Relaxed structures: Pm-3n V3Sn(110) on P42/mnm SnO2(110)

2 cells of V3Sn(110) on 3 of SnO2(110), with [1-10] along [1-10]; the film is strained by −2.4% and −3.6% in the plane and +3.9% along its normal. The learned potential PET-MAD placed the film on the substrate, for up to three pairs of terminations. DFT then relaxed up to 6 Å on each side of the interface, with the rest of the substrate held and the rest of the film rigid, and the same atoms of each slab alone.

The interface (72 O, 52 Sn and 48 V atoms), relaxed in r2SCAN+rVV10:
172
Lattice="0 6.7203 0 -9.6145 0 0 0 0 48" pbc="T T F"
O -6.411 0 7.116
O -3.206 0 7.116
O -0.001 0 7.116
O -8.012 2.111 8.29
O -4.807 2.111 8.29
O -1.602 2.111 8.29
O -8.013 4.6 8.287
O -4.808 4.6 8.287
O -1.603 4.6 8.287
Sn -8.012 6.716 8.282
Sn -4.808 6.716 8.282
Sn -1.603 6.716 8.282
Sn -6.411 3.356 8.552
Sn -3.206 3.356 8.552
Sn -0.001 3.356 8.552
O -9.613 6.716 9.729
O -6.408 6.716 9.729
O -3.203 6.716 9.729
O -6.41 3.359 10.545
O -3.205 3.359 10.545
O -0.001 3.359 10.545
O -8.012 1.313 11.823
O -4.807 1.313 11.823
O -1.602 1.313 11.823
O -8.012 5.403 11.824
O -4.807 5.403 11.824
O -1.603 5.403 11.824
Sn -6.41 6.718 11.776
Sn -3.205 6.718 11.776
Sn 0 6.718 11.776
Sn -8.012 3.358 11.865
Sn -4.808 3.358 11.865
Sn -1.603 3.358 11.865
O -6.41 3.36 13.122
O -3.205 3.36 13.122
O 0 3.36 13.122
O -6.41 0 13.87
O -3.205 0 13.87
O 0 0 13.87
Sn -8.012 0 15.176
Sn -4.807 0 15.176
Sn -1.602 0 15.176
O -8.012 2.054 15.176
O -4.807 2.054 15.176
O -1.602 2.054 15.176
Sn -6.41 3.36 15.176
Sn -3.205 3.36 15.176
Sn 0 3.36 15.176
O -8.012 4.666 15.176
O -4.807 4.666 15.176
O -1.602 4.666 15.176
O -6.41 0 16.482
O -3.205 0 16.482
O 0 0 16.482
O -6.41 3.36 17.23
O -3.205 3.36 17.23
O 0 3.36 17.23
Sn -6.41 0 18.536
Sn -3.205 0 18.536
Sn 0 0 18.536
O -8.012 1.306 18.536
O -4.807 1.306 18.536
O -1.602 1.306 18.536
Sn -8.012 3.36 18.536
Sn -4.807 3.36 18.536
Sn -1.602 3.36 18.536
O -8.012 5.414 18.536
O -4.807 5.414 18.536
O -1.602 5.414 18.536
O -6.41 3.36 19.842
O -3.205 3.36 19.842
O 0 3.36 19.842
O -6.41 0 20.59
O -3.205 0 20.59
O 0 0 20.59
Sn -8.016 0.009 21.893
O -4.81 2.04 21.936
O -8.025 2.063 21.899
O -1.581 2.052 21.949
Sn -3.203 3.333 21.862
Sn -9.611 3.383 21.869
Sn -6.407 3.361 21.857
O -4.789 4.649 21.891
O -8.005 4.668 21.889
O -1.624 4.653 21.901
Sn -4.798 6.698 21.91
Sn -1.612 6.711 21.903
O -0.023 6.574 23.224
O -6.41 6.673 23.204
O -3.193 0.045 23.264
O -6.392 3.432 23.906
O -3.193 3.379 23.945
O -9.608 3.488 23.962
O -8.034 1.34 24.722
O -4.842 5.473 25.057
Sn -7.975 3.249 25.157
Sn -1.6 3.393 25.173
Sn -4.8 3.515 25.161
Sn -9.576 0.008 25.255
Sn -6.448 0.039 25.251
O -1.601 1.409 25.297
Sn -3.257 0.121 25.361
O -4.779 1.508 25.45
O -1.548 5.368 25.51
O -8.014 5.222 25.573
O -6.377 3.093 26.57
O -3.167 3.773 26.745
O -0.257 3.04 26.845
V -5.608 1.249 27.527
V -2.34 5.643 27.541
V -0.449 1.172 27.595
V -7.869 6.045 27.558
V -1.804 3.409 28.401
V -6.588 3.555 28.401
V -4.111 3.519 28.468
V -9.006 3.552 28.518
V -3.011 0.965 28.952
V -5.355 6.017 29.086
V -7.782 1.057 29.156
V -0.526 6.029 29.151
Sn -5.371 1.825 30.163
Sn -0.596 1.796 30.205
Sn -2.935 5.226 30.168
Sn -7.744 5.252 30.188
V -7.78 2.674 31.102
V -2.979 2.655 31.071
V -5.347 4.42 31.075
V -0.54 4.362 31.125
V -8.984 0.162 31.98
V -6.561 0.178 31.968
V -4.168 0.153 31.96
V -1.775 0.151 31.979
V -5.371 2.634 32.788
V -0.567 2.643 32.797
V -7.781 4.399 32.799
V -2.973 4.403 32.786
Sn -7.779 1.841 33.746
Sn -2.971 1.841 33.746
Sn -5.375 5.201 33.747
Sn -0.567 5.201 33.747
V -5.375 1.034 34.718
V -0.568 1.034 34.718
V -7.778 6.008 34.717
V -2.971 6.008 34.717
V -8.98 3.52 35.557
V -6.577 3.522 35.554
V -4.173 3.52 35.557
V -1.77 3.522 35.554
V -7.783 1.036 36.396
V -2.976 1.036 36.396
V -5.376 6.01 36.395
V -0.569 6.01 36.395
Sn -5.378 1.845 37.327
Sn -0.571 1.845 37.327
Sn -7.78 5.198 37.325
Sn -2.973 5.198 37.325
V -7.783 2.705 38.344
V -2.976 2.705 38.344
V -5.378 4.34 38.347
V -0.571 4.34 38.347
V -8.979 0.162 39.076
V -6.582 0.161 39.076
V -4.172 0.162 39.076
V -1.775 0.161 39.076
V -5.382 2.591 39.972
V -0.575 2.591 39.972
V -7.777 4.457 39.967
V -2.97 4.457 39.967
Sn -7.784 1.808 40.992
Sn -2.977 1.808 40.992
Sn -5.373 5.238 40.993
Sn -0.566 5.238 40.993

The strained slab of Pm-3n V3Sn(110) alone (16 Sn and 48 V atoms), relaxed in r2SCAN+rVV10:
64
Lattice="0 6.7203 0 -9.6145 0 0 0 0 26.88" pbc="T T F"
V -5.382 1.197 6.708
V -0.559 1.197 6.708
V -7.778 5.958 6.707
V -2.973 5.961 6.707
V -8.975 3.574 7.589
V -6.569 3.578 7.592
V -4.165 3.575 7.591
V -1.766 3.579 7.593
V -7.775 1.083 7.998
V -2.968 1.083 7.995
V -5.373 6.074 7.993
V -0.567 6.074 7.993
Sn -5.37 1.812 9.3
Sn -0.564 1.813 9.301
Sn -7.777 5.339 9.299
Sn -2.97 5.342 9.3
V -7.774 2.765 10.23
V -2.967 2.767 10.23
V -5.373 4.388 10.227
V -0.566 4.389 10.227
V -8.981 0.213 11.128
V -6.573 0.214 11.128
V -4.174 0.214 11.129
V -1.765 0.215 11.128
V -5.374 2.7 11.89
V -0.567 2.7 11.891
V -7.778 4.445 11.891
V -2.97 4.445 11.892
Sn -7.778 1.891 12.874
Sn -2.97 1.891 12.874
Sn -5.374 5.252 12.874
Sn -0.567 5.252 12.874
V -5.374 1.085 13.845
V -0.567 1.085 13.845
V -7.777 6.058 13.844
V -2.97 6.058 13.844
V -8.979 3.571 14.684
V -6.576 3.572 14.681
V -4.172 3.571 14.684
V -1.769 3.572 14.681
V -7.782 1.086 15.523
V -2.975 1.086 15.523
V -5.375 6.06 15.523
V -0.568 6.06 15.523
Sn -5.378 1.895 16.455
Sn -0.57 1.895 16.455
Sn -7.779 5.248 16.452
Sn -2.972 5.248 16.452
V -7.782 2.756 17.471
V -2.975 2.756 17.471
V -5.377 4.39 17.474
V -0.57 4.39 17.474
V -8.978 0.212 18.203
V -6.581 0.212 18.203
V -4.171 0.212 18.203
V -1.774 0.212 18.203
V -5.381 2.641 19.1
V -0.574 2.641 19.1
V -7.776 4.507 19.094
V -2.969 4.507 19.094
Sn -7.784 1.858 20.119
Sn -2.976 1.858 20.119
Sn -5.373 5.288 20.12
Sn -0.565 5.288 20.12
